Relaxed structures: P-3m1 Mg3Sb2(10-11) on P42/mnm TiO2(101)

2 cells of Mg3Sb2(10-11) on 3 of TiO2(101), with [1-210] along [010]; the film is strained by +0.6% and −0.3% in the plane and +0.1% along its normal. The learned potential PET-MAD placed the film on the substrate, for up to three pairs of terminations. DFT then relaxed up to 6 Å on each side of the interface, with the rest of the substrate held and the rest of the film rigid, and the same atoms of each slab alone.

The interface (42 Mg, 96 O, 28 Sb and 48 Ti atoms), relaxed in r2SCAN+rVV10:
214
Lattice="4.5875 0 0 0 16.3744 0 0 0 57.6" pbc="T T F"
O 0.961 1.795 7.208
O 1.33 4.523 7.209
O 0.961 7.253 7.208
O 1.33 9.981 7.209
O 0.961 12.711 7.208
O 1.33 15.439 7.209
Ti 0.228 0.342 8.013
Ti 2.066 3.07 8.013
Ti 0.228 5.8 8.013
Ti 2.066 8.528 8.013
Ti 0.228 11.258 8.013
Ti 2.066 13.986 8.013
O 3.197 1.435 8.653
O 3.683 4.165 8.654
O 3.197 6.893 8.653
O 3.683 9.623 8.654
O 3.197 12.351 8.653
O 3.683 15.081 8.654
O 0.923 0.213 9.686
O 1.37 2.943 9.686
O 0.923 5.671 9.686
O 1.37 8.401 9.686
O 0.923 11.13 9.686
O 1.37 13.859 9.686
Ti 2.401 1.361 10.366
Ti 4.48 4.089 10.364
Ti 2.401 6.819 10.366
Ti 4.48 9.547 10.364
Ti 2.401 12.277 10.366
Ti 4.48 15.005 10.364
O 3.674 2.569 11.155
O 3.206 5.298 11.155
O 3.674 8.027 11.155
O 3.206 10.756 11.155
O 3.674 13.485 11.155
O 3.206 16.214 11.155
O 1.404 1.347 12.123
O 0.891 4.076 12.125
O 1.404 6.805 12.123
O 0.891 9.534 12.125
O 1.404 12.264 12.123
O 0.891 14.992 12.125
Ti 0 2.554 12.892
Ti 2.294 5.283 12.892
Ti 0 8.012 12.892
Ti 2.294 10.741 12.892
Ti 0 13.47 12.892
Ti 2.294 16.199 12.892
O 3.689 0.998 13.648
O 3.192 3.727 13.648
O 3.689 6.456 13.648
O 3.192 9.185 13.648
O 3.689 11.914 13.648
O 3.192 14.643 13.648
O 0.898 2.507 14.621
O 1.396 5.237 14.621
O 0.898 7.966 14.621
O 1.396 10.695 14.621
O 0.898 13.424 14.621
O 1.396 16.153 14.621
Ti 0 0.952 15.377
Ti 2.294 3.681 15.377
Ti 0 6.41 15.377
Ti 2.294 9.139 15.377
Ti 0 11.868 15.377
Ti 2.294 14.597 15.377
O 3.192 2.125 16.134
O 3.689 4.854 16.134
O 3.192 7.583 16.134
O 3.689 10.312 16.134
O 3.192 13.041 16.134
O 3.689 15.77 16.134
O 0.898 0.905 17.107
O 1.396 3.634 17.107
O 0.898 6.363 17.107
O 1.396 9.092 17.107
O 0.898 11.821 17.107
O 1.396 14.55 17.107
Ti 2.294 2.078 17.863
Ti 0 4.807 17.863
Ti 2.294 7.536 17.863
Ti 0 10.265 17.863
Ti 2.294 12.995 17.863
Ti 0 15.724 17.863
O 3.192 0.522 18.619
O 3.689 3.251 18.619
O 3.192 5.98 18.619
O 3.689 8.71 18.619
O 3.192 11.439 18.619
O 3.689 14.168 18.619
O 1.396 2.032 19.592
O 0.898 4.761 19.592
O 1.396 7.49 19.592
O 0.898 10.219 19.592
O 1.396 12.948 19.592
O 0.898 15.677 19.592
Ti 2.294 0.476 20.349
Ti 0 3.205 20.349
Ti 2.294 5.934 20.349
Ti 0 8.663 20.349
Ti 2.294 11.392 20.349
Ti 0 14.121 20.349
O 3.683 1.654 21.125
O 3.689 7.104 21.135
O 3.199 9.842 21.125
O 3.192 15.292 21.135
O 3.171 4.384 21.165
O 3.71 12.572 21.165
O 1.392 0.434 22.108
O 0.885 3.165 22.098
O 1.353 5.89 22.103
O 0.901 8.621 22.109
O 1.408 11.353 22.098
O 0.94 14.078 22.104
Ti 0.02 1.634 22.82
Ti 0.046 7.085 22.821
Ti 2.273 9.822 22.82
Ti 2.248 15.272 22.821
Ti 2.185 4.356 22.86
Ti 0.108 12.543 22.86
O 3.695 0.031 23.544
O 3.186 8.219 23.544
O 3.164 2.792 23.61
O 3.592 5.529 23.645
O 3.716 10.979 23.61
O 3.288 13.717 23.646
O 0.85 1.572 24.573
O 1.258 4.299 24.627
O 0.88 7.006 24.638
O 1.442 9.759 24.573
O 1.035 12.487 24.627
O 1.413 15.193 24.638
Ti 2.349 2.591 25.244
Ti 2.348 8.07 25.161
Ti 4.531 10.778 25.245
Ti 4.533 16.257 25.161
Ti 4.351 5.341 25.274
Ti 2.53 13.528 25.274
O 3.173 1.174 25.979
O 3.707 9.361 25.978
O 3.29 6.801 26.13
O 3.591 14.988 26.13
O 3.443 3.969 26.175
O 3.437 12.156 26.175
Mg 3.938 8.12 27.563
Mg 2.941 16.307 27.563
Mg 3.288 3.53 28.118
Mg 3.592 11.717 28.119
Sb 0.846 1.678 28.392
Sb 1.447 9.864 28.392
Sb 4.165 5.877 29.347
Sb 2.711 14.064 29.345
Mg 1.841 7.349 29.89
Mg 0.448 15.536 29.889
Mg 0.104 2.271 31.139
Mg 2.182 10.458 31.139
Sb 4.498 11.922 31.95
Sb 2.374 3.735 31.95
Mg 4.571 5.787 32.27
Mg 2.301 13.974 32.27
Sb 2.263 7.898 32.662
Sb 0.023 16.084 32.661
Mg 2.289 1.2 33.321
Mg 4.583 9.387 33.321
Mg 2.291 4.148 34.73
Mg 4.585 12.335 34.73
Sb 4.582 5.672 35.399
Sb 2.288 13.859 35.399
Mg 2.291 7.714 35.757
Mg 4.585 15.901 35.757
Sb 2.292 1.566 36.117
Sb 4.586 9.754 36.117
Mg 4.583 3.092 36.785
Mg 2.289 11.279 36.785
Mg 4.585 6.04 38.194
Mg 2.291 14.227 38.194
Sb 2.288 7.564 38.863
Sb 4.582 15.751 38.863
Mg 2.291 1.418 39.221
Mg 4.585 9.605 39.221
Sb 4.586 3.458 39.581
Sb 2.292 11.645 39.581
Mg 2.289 4.983 40.249
Mg 4.583 13.17 40.249
Mg 2.291 7.931 41.658
Mg 4.585 16.119 41.658
Sb 2.288 1.268 42.327
Sb 4.582 9.455 42.327
Mg 4.585 3.31 42.685
Mg 2.291 11.497 42.685
Sb 2.292 5.349 43.044
Sb 4.586 13.537 43.044
Mg 4.583 6.875 43.713
Mg 2.289 15.062 43.713
Mg 2.291 1.636 45.122
Mg 4.585 9.823 45.122
Sb 4.582 3.159 45.791
Sb 2.288 11.347 45.791
Mg 2.295 5.143 46.283
Mg 0.002 13.33 46.283
Sb 4.585 7.26 46.481
Sb 2.292 15.447 46.481
Mg 4.587 0.609 47.209
Mg 2.293 8.797 47.209
Mg 0.001 3.562 48.573
Mg 2.294 11.749 48.573
Sb 2.292 5.034 49.399
Mg 0.001 7.01 49.35
Sb 4.586 13.221 49.399
Mg 2.294 15.198 49.35
Sb 0.001 0.873 50.043
Sb 2.295 9.06 50.043
Mg 2.293 2.397 50.396
Mg 4.587 10.584 50.396

The strained slab of P-3m1 Mg3Sb2(10-11) alone (42 Mg and 28 Sb atoms), relaxed in r2SCAN+rVV10:
70
Lattice="4.5875 0 0 0 16.3744 0 0 0 35.84" pbc="T T F"
Mg 2.284 0.45 6.725
Mg 4.578 8.637 6.725
Sb 4.578 1.97 7.084
Sb 2.284 10.157 7.084
Sb 4.578 6.003 7.707
Sb 2.284 14.19 7.707
Mg 2.285 4.019 7.786
Mg 4.578 12.206 7.786
Mg 2.284 7.458 8.563
Mg 4.578 15.645 8.563
Mg 4.579 2.226 9.917
Mg 2.285 10.413 9.917
Sb 2.285 3.748 10.655
Sb 4.579 11.936 10.655
Mg 4.58 5.871 10.843
Mg 2.286 14.059 10.843
Sb 2.285 7.874 11.347
Sb 4.579 16.061 11.347
Mg 2.285 1.182 12.009
Mg 4.579 9.37 12.009
Mg 2.287 4.13 13.419
Mg 4.58 12.318 13.419
Sb 4.577 5.654 14.088
Sb 2.284 13.841 14.088
Mg 2.287 7.696 14.445
Mg 4.58 15.883 14.445
Sb 2.288 1.548 14.805
Sb 4.582 9.736 14.805
Mg 4.579 3.074 15.473
Mg 2.285 11.261 15.473
Mg 4.58 6.022 16.883
Mg 2.287 14.209 16.883
Sb 2.284 7.546 17.551
Sb 4.577 15.733 17.551
Mg 2.287 1.401 17.909
Mg 4.58 9.588 17.909
Sb 4.582 3.44 18.269
Sb 2.288 11.627 18.269
Mg 2.285 4.965 18.937
Mg 4.579 13.153 18.937
Mg 2.287 7.913 20.346
Mg 4.58 16.101 20.346
Sb 2.284 1.25 21.015
Sb 4.577 9.437 21.015
Mg 4.58 3.292 21.373
Mg 2.287 11.479 21.373
Sb 2.288 5.332 21.733
Sb 4.582 13.519 21.733
Mg 4.579 6.857 22.401
Mg 2.285 15.044 22.401
Mg 2.287 1.618 23.81
Mg 4.58 9.805 23.81
Sb 4.577 3.142 24.479
Sb 2.284 11.329 24.479
Mg 2.291 5.125 24.972
Mg 4.585 13.312 24.972
Sb 4.581 7.242 25.169
Sb 2.287 15.43 25.169
Mg 4.582 0.592 25.897
Mg 2.289 8.779 25.897
Mg 4.584 3.544 27.261
Mg 2.29 11.731 27.261
Mg 4.584 6.993 28.038
Mg 2.29 15.18 28.038
Sb 2.288 5.016 28.087
Sb 4.582 13.203 28.087
Sb 4.584 0.855 28.732
Sb 2.29 9.042 28.732
Mg 2.289 2.379 29.085
Mg 4.582 10.566 29.085
